Relaxed structures: P63/mmc BN(0001) on C2/m MnPS3(001)

19 cells of BN(0001) on 3 of MnPS3(001), with [8-1-70] along [010]; the film is strained by −4.3% and −4.3% in the plane and −2.2% along its normal. The learned potential PET-MAD placed the film on the substrate, for up to three pairs of terminations. DFT then relaxed up to 6 Å on each side of the interface, with the rest of the substrate held and the rest of the film rigid, and the same atoms of each slab alone.

The interface (114 B, 18 Mn, 114 N, 18 P and 54 S atoms), relaxed in r2SCAN+rVV10:
318
Lattice="0 10.4383 0 -9.0411 5.2192 0 0 0 50.4" pbc="T T F"
S -2.995 3.523 7.024
S -5.934 5.219 7.032
S -9.023 6.915 7.024
S -2.995 6.915 7.024
S -6.009 8.742 7.024
S -8.947 10.438 7.032
S -2.92 10.438 7.032
S -6.009 12.134 7.024
S -9.023 13.962 7.024
P -3.972 5.219 7.544
P -6.986 10.438 7.544
P -0.959 10.438 7.544
Mn -0.961 3.475 8.641
Mn -6.989 6.963 8.641
Mn -0.961 6.963 8.641
Mn -3.975 8.694 8.641
Mn -3.975 12.182 8.641
Mn -6.989 13.913 8.641
P -3.978 5.219 9.738
P -6.992 10.438 9.738
P -0.964 10.438 9.738
S -8.044 5.219 10.25
S -2.017 5.219 10.25
S -5.03 10.438 10.25
S -1.941 1.696 10.258
S -4.955 3.523 10.258
S -4.955 6.915 10.258
S -7.968 8.742 10.258
S -1.941 8.742 10.258
S -7.968 12.134 10.258
S -1.008 3.523 13.521
S -3.946 5.219 13.528
S -7.035 6.915 13.521
S -1.008 6.915 13.521
S -4.022 8.742 13.521
S -6.96 10.438 13.528
S -0.932 10.438 13.528
S -4.022 12.134 13.521
S -7.035 13.962 13.521
P -8.012 5.219 14.04
P -1.985 5.219 14.04
P -4.998 10.438 14.04
Mn -1.988 1.744 15.138
Mn -5.001 3.475 15.138
Mn -5.001 6.963 15.138
Mn -8.015 8.694 15.138
Mn -1.988 8.694 15.138
Mn -8.015 12.182 15.138
P -8.018 5.219 16.235
P -1.99 5.219 16.235
P -5.004 10.438 16.235
S -6.057 5.219 16.747
S -0.029 5.219 16.747
S -3.043 10.438 16.747
S -2.967 3.523 16.755
S -8.995 6.915 16.755
S -2.967 6.915 16.755
S -5.981 8.742 16.755
S -5.981 12.134 16.755
S -8.995 13.962 16.755
S -2.047 1.733 20.002
S -5.049 3.563 19.994
S -7.995 5.261 20.002
S -1.965 5.272 20.026
S -5.049 6.965 20
S -8.063 8.795 20.011
S -2.042 8.771 20.015
S -4.994 10.473 20.018
S -8.065 12.193 20.016
P -6.028 5.263 20.518
P -9.04 10.493 20.537
P -3.027 10.471 20.527
Mn -0.008 1.783 21.606
Mn -3.02 3.523 21.616
Mn -3.024 7.01 21.643
Mn -6.034 8.74 21.636
Mn -0.011 8.742 21.633
Mn -6.037 12.225 21.624
P -6.032 5.266 22.714
P -0.003 5.266 22.738
P -3.025 10.485 22.726
S -0.979 3.558 23.223
S -4.068 5.27 23.232
S -7.019 6.967 23.214
S -1.062 10.482 23.231
S -4.009 12.189 23.225
S -7.014 14.005 23.229
S -0.987 6.958 23.284
S -4.003 8.792 23.279
S -7.087 10.483 23.279
N -0.99 1.907 26.218
N -6.209 5.496 26.225
B -3.522 3.001 26.341
N -4.807 3.536 26.259
B -7.331 4.633 26.331
N -8.621 5.165 26.279
B -8.749 6.574 26.271
N -2.4 3.861 26.378
B -4.933 4.939 26.361
B -1.127 3.293 26.455
N -7.637 7.422 26.491
B -2.101 11.505 26.476
N -3.381 12.053 26.547
B -6.362 6.859 26.57
B -5.903 13.158 26.625
N -3.84 5.756 26.723
B -0.668 9.586 26.713
N -7.187 13.706 26.654
N -0.037 4.1 26.849
B -2.563 5.199 26.784
N -1.95 10.138 26.782
B -7.802 8.758 26.909
N -5.287 7.654 27.028
B -4.463 11.259 26.98
N -5.742 11.819 27.035
B -4.004 7.106 27.083
N -0.504 8.252 27.135
B -8.269 12.908 27.081
B -0.195 5.457 27.194
N -1.481 5.996 27.225
B -3.038 9.338 27.2
B -1.62 7.398 27.3
B -5.432 9.035 27.276
N -6.721 9.571 27.329
N -4.311 9.901 27.331
B -6.847 10.979 27.295
N -2.902 7.944 27.388
N -8.125 11.535 27.387
N -1.69 2.396 29.617
N -5.505 4.021 29.647
N -6.913 5.984 29.637
N -0.28 0.438 29.698
B -2.969 2.943 29.723
B -6.783 4.579 29.725
B -8.2 6.524 29.693
B -1.552 1.005 29.821
N -3.104 4.344 29.792
B -4.39 4.881 29.805
B -0.585 3.235 29.904
N -8.341 7.91 29.905
N -4.081 12.535 29.912
B -5.826 6.8 30.042
B -5.357 13.096 29.982
N -7.884 14.19 30.032
N -4.547 6.245 30.109
B -0.122 9.528 30.087
B -2.024 5.142 30.228
N -2.636 10.643 30.241
N -0.75 4.577 30.295
B -3.918 11.192 30.298
N -5.992 8.137 30.448
B -7.263 8.705 30.356
N -6.435 12.31 30.437
B -7.722 12.849 30.429
B -3.46 7.05 30.513
N -1.201 8.74 30.541
N -2.188 6.485 30.612
B -2.486 9.279 30.551
B -8.69 10.622 30.612
B -1.067 7.343 30.68
N -3.601 8.432 30.74
B -4.881 8.98 30.674
N -7.416 10.064 30.695
N -5.008 10.384 30.688
B -6.294 10.925 30.66
N -8.825 12.021 30.73
B -0.205 0.472 33.725
N -1.474 1.021 33.725
B -1.633 2.395 33.725
N -2.902 2.944 33.725
N -0.523 3.219 33.725
B -5.44 4.043 33.725
B -3.061 4.318 33.725
N -6.709 4.592 33.725
B -0.681 4.592 33.725
N -4.329 4.867 33.725
N -1.95 5.141 33.725
B -6.867 5.966 33.725
B -4.488 6.24 33.725
N -8.136 6.515 33.725
B -2.109 6.515 33.725
N -5.757 6.79 33.725
N -3.378 7.064 33.725
N -0.998 7.339 33.725
B -8.295 7.889 33.725
B -5.916 8.163 33.725
B -3.536 8.438 33.725
N -7.184 8.712 33.725
B -1.157 8.713 33.725
N -4.805 8.987 33.725
N -2.426 9.262 33.725
N -0.047 9.537 33.725
B -7.343 10.086 33.725
B -4.964 10.361 33.725
N -8.612 10.635 33.725
B -2.585 10.636 33.725
N -6.233 10.91 33.725
N -3.853 11.185 33.725
B -8.771 12.009 33.725
B -6.391 12.284 33.725
B -4.012 12.558 33.725
N -7.66 12.833 33.725
N -5.281 13.107 33.725
B -7.819 14.207 33.725
N -0.204 0.47 36.89
B -1.473 1.02 36.89
N -1.631 2.393 36.89
B -2.9 2.943 36.89
B -0.521 3.217 36.89
N -5.438 4.041 36.89
N -3.059 4.316 36.89
B -6.707 4.591 36.89
N -0.679 4.591 36.89
B -4.328 4.865 36.89
B -1.949 5.14 36.89
N -6.865 5.964 36.89
N -4.486 6.239 36.89
B -8.135 6.514 36.89
N -2.107 6.513 36.89
B -5.755 6.788 36.89
B -3.376 7.063 36.89
B -0.997 7.338 36.89
N -8.293 7.887 36.89
N -5.914 8.162 36.89
N -3.535 8.436 36.89
B -7.183 8.711 36.89
N -1.155 8.711 36.89
B -4.804 8.986 36.89
B -2.424 9.261 36.89
B -0.045 9.535 36.89
N -7.341 10.085 36.89
N -4.962 10.359 36.89
B -8.61 10.634 36.89
N -2.583 10.634 36.89
B -6.231 10.909 36.89
B -3.852 11.183 36.89
N -8.769 12.007 36.89
N -6.39 12.282 36.89
N -4.01 12.557 36.89
B -7.659 12.831 36.89
B -5.279 13.106 36.89
N -7.817 14.205 36.89
B -0.219 0.456 40.124
N -1.487 1.005 40.124
B -1.646 2.379 40.124
N -2.915 2.928 40.124
N -0.535 3.203 40.124
B -5.453 4.027 40.124
B -3.074 4.302 40.124
N -6.722 4.576 40.124
B -0.695 4.576 40.124
N -4.342 4.851 40.124
N -1.963 5.126 40.124
B -6.881 5.95 40.124
B -4.501 6.225 40.124
N -8.149 6.499 40.124
B -2.122 6.499 40.124
N -5.77 6.774 40.124
N -3.391 7.048 40.124
N -1.011 7.323 40.124
B -8.308 7.873 40.124
B -5.929 8.148 40.124
B -3.55 8.422 40.124
N -7.197 8.697 40.124
B -1.17 8.697 40.124
N -4.818 8.971 40.124
N -2.439 9.246 40.124
N -0.06 9.521 40.124
B -7.356 10.07 40.124
B -4.977 10.345 40.124
N -8.625 10.619 40.124
B -2.598 10.62 40.124
N -6.246 10.894 40.124
N -3.866 11.169 40.124
B -8.784 11.993 40.124
B -6.405 12.268 40.124
B -4.025 12.543 40.124
N -7.673 12.817 40.124
N -5.294 13.092 40.124
B -7.832 14.191 40.124
N -0.205 0.48 43.385
B -1.474 1.029 43.391
N -1.633 2.403 43.385
B -2.902 2.952 43.391
B -0.522 3.227 43.391
N -5.439 4.051 43.385
N -3.06 4.326 43.385
B -6.708 4.6 43.391
N -0.681 4.601 43.385
B -4.329 4.875 43.391
B -1.95 5.15 43.391
N -6.867 5.974 43.385
N -4.488 6.249 43.385
B -8.136 6.523 43.391
N -2.108 6.523 43.385
B -5.757 6.798 43.391
B -3.378 7.073 43.391
B -0.998 7.347 43.391
N -8.294 7.897 43.385
N -5.915 8.171 43.385
N -3.536 8.446 43.385
B -7.184 8.721 43.391
N -1.157 8.721 43.385
B -4.805 8.995 43.391
B -2.426 9.27 43.391
B -0.047 9.545 43.391
N -7.343 10.094 43.385
N -4.964 10.369 43.385
B -8.612 10.644 43.391
N -2.584 10.644 43.385
B -6.233 10.918 43.391
B -3.853 11.193 43.391
N -8.77 12.017 43.385
N -6.391 12.292 43.385
N -4.012 12.567 43.385
B -7.66 12.841 43.391
B -5.281 13.116 43.391
N -7.819 14.215 43.385

The strained slab of P63/mmc BN(0001) alone (114 B and 114 N atoms), relaxed in r2SCAN+rVV10:
228
Lattice="0 10.4383 0 -9.0411 5.2192 0 0 0 30.72" pbc="T T F"
N -1.067 2.205 6.754
B -3.599 3.291 6.837
N -4.885 3.831 6.766
N -8.701 5.465 6.848
N -6.29 5.796 6.795
B -8.828 6.874 6.839
N -2.478 4.156 6.92
B -7.411 4.929 6.88
B -5.015 5.234 6.901
B -2.177 1.356 6.997
B -1.206 3.587 7.022
N -3.466 12.332 6.999
N -7.716 7.721 7.077
B -5.981 13.446 7.13
B -6.442 7.152 7.164
N -7.267 13.99 7.159
B -2.642 5.491 7.344
N -3.92 6.053 7.271
B -0.74 9.886 7.298
N -2.021 10.441 7.364
N -0.124 4.382 7.471
B -7.883 9.05 7.516
B -4.54 11.546 7.479
N -5.368 7.938 7.647
N -5.817 12.108 7.55
B -8.342 13.202 7.631
B -4.082 7.396 7.671
N -0.577 8.548 7.719
B -0.275 5.748 7.795
N -1.564 6.285 7.811
B -3.108 9.633 7.774
B -1.693 7.691 7.89
B -5.506 9.327 7.869
N -6.794 9.865 7.924
N -4.384 10.196 7.871
B -6.92 11.274 7.857
N -2.977 8.237 7.976
N -8.198 11.83 7.951
N -1.658 2.437 10.219
N -5.475 4.065 10.231
N -6.881 6.029 10.242
N -0.248 0.482 10.332
B -2.939 2.985 10.305
B -6.751 4.623 10.327
B -8.168 6.566 10.311
B -1.521 1.047 10.438
N -3.07 4.389 10.361
B -4.358 4.925 10.379
B -0.554 3.276 10.505
N -8.309 7.954 10.516
N -4.052 12.573 10.488
B -5.792 6.843 10.638
B -5.327 13.137 10.562
N -7.852 14.235 10.644
N -4.511 6.291 10.687
B -0.089 9.572 10.713
B -1.992 5.184 10.814
N -0.717 4.619 10.894
N -2.606 10.685 10.855
B -3.889 11.234 10.893
B -7.231 8.745 10.97
N -6.405 12.348 11.018
B -7.691 12.89 11.03
B -3.426 7.091 11.108
N -5.959 8.176 11.06
N -2.155 6.525 11.209
N -1.167 8.782 11.168
B -2.454 9.321 11.169
B -8.659 10.662 11.221
B -1.034 7.384 11.295
B -4.847 9.021 11.284
N -7.384 10.104 11.308
N -4.978 10.425 11.287
B -6.263 10.966 11.257
N -8.792 12.061 11.341
N -3.568 8.471 11.353
B -0.276 0.527 14.326
N -1.545 1.076 14.327
B -1.704 2.45 14.326
N -2.973 2.999 14.327
N -0.594 3.273 14.327
B -5.511 4.098 14.326
B -3.131 4.372 14.326
N -6.779 4.647 14.327
B -0.752 4.647 14.326
N -4.4 4.922 14.327
N -2.021 5.196 14.327
B -6.938 6.021 14.326
B -4.559 6.295 14.326
N -8.207 6.57 14.327
B -2.18 6.57 14.326
N -5.828 6.845 14.327
N -3.449 7.119 14.327
N -1.069 7.394 14.327
B -8.366 7.944 14.326
B -5.987 8.218 14.326
B -3.607 8.493 14.326
N -7.255 8.767 14.327
B -1.228 8.768 14.326
N -4.876 9.042 14.327
N -2.497 9.317 14.327
N -0.118 9.591 14.327
B -7.414 10.141 14.326
B -5.035 10.416 14.326
N -8.683 10.69 14.327
B -2.656 10.691 14.326
N -6.304 10.965 14.327
N -3.924 11.24 14.327
B -8.842 12.064 14.326
B -6.462 12.339 14.326
B -4.083 12.613 14.326
N -7.731 12.888 14.327
N -5.352 13.162 14.327
B -7.89 14.262 14.326
N -0.275 0.525 17.492
B -1.544 1.075 17.492
N -1.702 2.448 17.492
B -2.971 2.998 17.492
B -0.592 3.272 17.492
N -5.509 4.096 17.492
N -3.13 4.371 17.492
B -6.778 4.646 17.492
N -0.75 4.646 17.492
B -4.399 4.92 17.492
B -2.019 5.195 17.492
N -6.936 6.019 17.492
N -4.557 6.294 17.492
B -8.206 6.569 17.492
N -2.178 6.568 17.492
B -5.826 6.843 17.492
B -3.447 7.118 17.492
B -1.068 7.393 17.492
N -8.364 7.942 17.492
N -5.985 8.217 17.492
N -3.606 8.491 17.492
B -7.254 8.766 17.492
N -1.226 8.766 17.492
B -4.875 9.041 17.492
B -2.495 9.315 17.492
B -0.116 9.59 17.492
N -7.412 10.139 17.492
N -5.033 10.414 17.492
B -8.681 10.689 17.492
N -2.654 10.689 17.492
B -6.302 10.964 17.492
B -3.923 11.238 17.492
N -8.84 12.062 17.492
N -6.461 12.337 17.492
N -4.081 12.612 17.492
B -7.73 12.886 17.492
B -5.35 13.161 17.492
N -7.888 14.26 17.492
B -0.289 0.511 20.725
N -1.558 1.06 20.726
B -1.717 2.434 20.725
N -2.986 2.983 20.726
N -0.606 3.258 20.726
B -5.524 4.082 20.725
B -3.145 4.357 20.725
N -6.792 4.631 20.726
B -0.765 4.631 20.725
N -4.413 4.906 20.726
N -2.034 5.181 20.726
B -6.951 6.005 20.725
B -4.572 6.279 20.725
N -8.22 6.554 20.726
B -2.193 6.554 20.725
N -5.841 6.829 20.726
N -3.462 7.103 20.726
N -1.082 7.378 20.726
B -8.379 7.928 20.725
B -6 8.202 20.725
B -3.621 8.477 20.725
N -7.268 8.752 20.726
B -1.241 8.752 20.725
N -4.889 9.026 20.726
N -2.51 9.301 20.726
N -0.131 9.576 20.726
B -7.427 10.125 20.725
B -5.048 10.4 20.725
N -8.696 10.674 20.726
B -2.669 10.675 20.725
N -6.316 10.949 20.726
N -3.937 11.224 20.726
B -8.855 12.048 20.725
B -6.476 12.323 20.725
B -4.096 12.597 20.725
N -7.744 12.872 20.726
N -5.365 13.147 20.726
B -7.903 14.246 20.725
N -0.276 0.535 23.987
B -1.545 1.084 23.993
N -1.704 2.458 23.987
B -2.973 3.007 23.993
B -0.593 3.282 23.993
N -5.51 4.106 23.987
N -3.131 4.381 23.987
B -6.779 4.655 23.993
N -0.752 4.655 23.987
B -4.4 4.93 23.993
B -2.021 5.205 23.993
N -6.938 6.029 23.987
N -4.559 6.303 23.987
B -8.207 6.578 23.993
N -2.179 6.578 23.987
B -5.828 6.853 23.993
B -3.449 7.128 23.993
B -1.069 7.402 23.993
N -8.365 7.952 23.987
N -5.986 8.226 23.987
N -3.607 8.501 23.987
B -7.255 8.776 23.993
N -1.228 8.776 23.987
B -4.876 9.05 23.993
B -2.497 9.325 23.993
B -0.118 9.6 23.993
N -7.414 10.149 23.987
N -5.035 10.424 23.987
B -8.683 10.699 23.993
N -2.655 10.699 23.987
B -6.304 10.973 23.993
B -3.924 11.248 23.993
N -8.841 12.072 23.987
N -6.462 12.347 23.987
N -4.083 12.621 23.987
B -7.731 12.896 23.993
B -5.352 13.171 23.993
N -7.89 14.27 23.987
